Relaxed structures: Fm-3m Al(111) on P-3m1 CaMg2As2(0001)

7 cells of Al(111) on 3 of CaMg2As2(0001), with [2-31] along [1-100]; the film is strained by +0.9% and +0.9% in the plane and −0.5% along its normal. The learned potential PET-MAD placed the film on the substrate, for up to three pairs of terminations. DFT then relaxed up to 6 Å on each side of the interface, with the rest of the substrate held and the rest of the film rigid, and the same atoms of each slab alone.

The interface (Al42As18Ca9Mg18), relaxed in r2SCAN+rVV10:
87
Lattice="0 7.5092 0 -6.5032 -3.7546 0 0 0 48" pbc="T T F"
Mg -4.338 -2.499 7.391
Mg -2.171 1.256 7.391
Mg -0.003 5.011 7.391
As -2.17 -1.248 8.01
As -4.337 2.506 8.01
As -0.002 2.506 8.01
Ca -6.5 -3.75 9.844
Ca -4.332 0.004 9.844
Ca -2.164 3.759 9.844
As -4.335 -2.504 11.592
As -2.167 1.251 11.592
As 0 5.006 11.592
Mg -2.168 -1.252 12.41
Mg -4.335 2.503 12.41
Mg 0 2.503 12.41
Mg -4.335 -2.503 14.312
Mg -2.168 1.251 14.312
Mg 0 5.006 14.312
As -2.168 -1.252 15.131
As -4.335 2.503 15.131
As 0 2.503 15.131
Ca -4.335 0 16.911
Ca 0 0 16.911
Ca -2.168 3.755 16.911
As -4.335 -2.503 18.691
As -2.168 1.251 18.691
As 0 5.006 18.691
Mg -2.168 -1.252 19.509
Mg -4.335 2.503 19.509
Mg 0 2.503 19.509
Mg -4.335 -2.503 21.412
Mg -2.168 1.251 21.412
Mg 0 5.006 21.412
As -2.167 -1.243 22.226
As -4.328 2.498 22.227
As -0.008 2.499 22.227
Ca -4.341 -0.021 23.988
Ca -6.482 3.76 23.988
Ca -2.183 3.771 23.987
As -4.334 -2.503 25.73
As -0.001 5.006 25.652
As -2.168 1.253 25.916
Mg -6.434 -1.175 26.572
Mg -4.437 2.523 26.575
Mg -2.134 6.161 26.577
Al -2.17 1.258 28.502
Al -4.94 0.73 29.191
Al -1.249 3.925 29.188
Al -0.338 6.641 29.195
Al -5.91 -1.989 29.296
Al -3.123 -1.394 29.301
Al -3.993 3.398 29.298
Al -1.87 -0.341 31.508
Al -3.719 1.769 31.506
Al -0.972 2.308 31.5
Al -5.603 3.913 31.547
Al -2.786 4.467 31.549
Al -0.02 4.996 31.51
Al -4.684 -0.884 31.551
Al -6.223 -0.376 33.835
Al -3.436 0.16 33.835
Al -0.649 0.697 33.835
Al -5.294 2.306 33.835
Al -2.507 2.842 33.835
Al -4.365 4.988 33.835
Al -1.578 5.524 33.835
Al -5.914 -1.985 36.118
Al -3.127 -1.449 36.118
Al -4.984 0.697 36.118
Al -2.197 1.233 36.118
Al -4.056 3.379 36.118
Al -1.268 3.915 36.118
Al -0.339 6.597 36.118
Al -4.673 -0.914 38.398
Al -1.886 -0.378 38.398
Al -3.744 1.767 38.398
Al -0.957 2.304 38.398
Al -5.602 3.913 38.398
Al -2.815 4.449 38.398
Al -0.028 4.986 38.398
Al -6.217 -0.375 40.704
Al -3.43 0.161 40.704
Al -0.643 0.698 40.704
Al -5.288 2.307 40.704
Al -2.501 2.843 40.704
Al -4.359 4.989 40.704
Al -1.572 5.525 40.704

The strained slab of Fm-3m Al(111) alone (Al42), relaxed in r2SCAN+rVV10:
42
Lattice="0 7.5092 0 -6.5032 -3.7546 0 0 0 25.6" pbc="T T F"
Al -5.881 -1.943 7.027
Al -3.094 -1.406 7.027
Al -4.952 0.739 7.027
Al -2.165 1.275 7.027
Al -4.023 3.421 7.027
Al -1.236 3.957 7.027
Al -0.307 6.639 7.027
Al -4.66 -0.881 9.348
Al -1.874 -0.345 9.348
Al -3.732 1.801 9.348
Al -0.944 2.337 9.348
Al -5.59 3.946 9.348
Al -2.803 4.482 9.348
Al -0.015 5.019 9.348
Al -4.351 -2.496 11.659
Al -6.209 -0.351 11.659
Al -3.422 0.186 11.659
Al -0.635 0.722 11.659
Al -5.28 2.331 11.659
Al -2.493 2.867 11.659
Al -1.564 5.549 11.659
Al -5.899 -1.96 13.943
Al -3.112 -1.424 13.943
Al -4.97 0.722 13.943
Al -2.183 1.258 13.943
Al -4.041 3.404 13.943
Al -1.254 3.94 13.943
Al -0.325 6.622 13.943
Al -4.659 -0.889 16.223
Al -1.871 -0.353 16.223
Al -3.729 1.793 16.223
Al -0.942 2.329 16.223
Al -5.588 3.938 16.223
Al -2.8 4.474 16.223
Al -0.013 5.011 16.223
Al -4.345 -2.495 18.528
Al -6.203 -0.35 18.528
Al -3.416 0.186 18.528
Al -0.628 0.723 18.528
Al -5.274 2.332 18.528
Al -2.486 2.868 18.528
Al -1.558 5.55 18.528
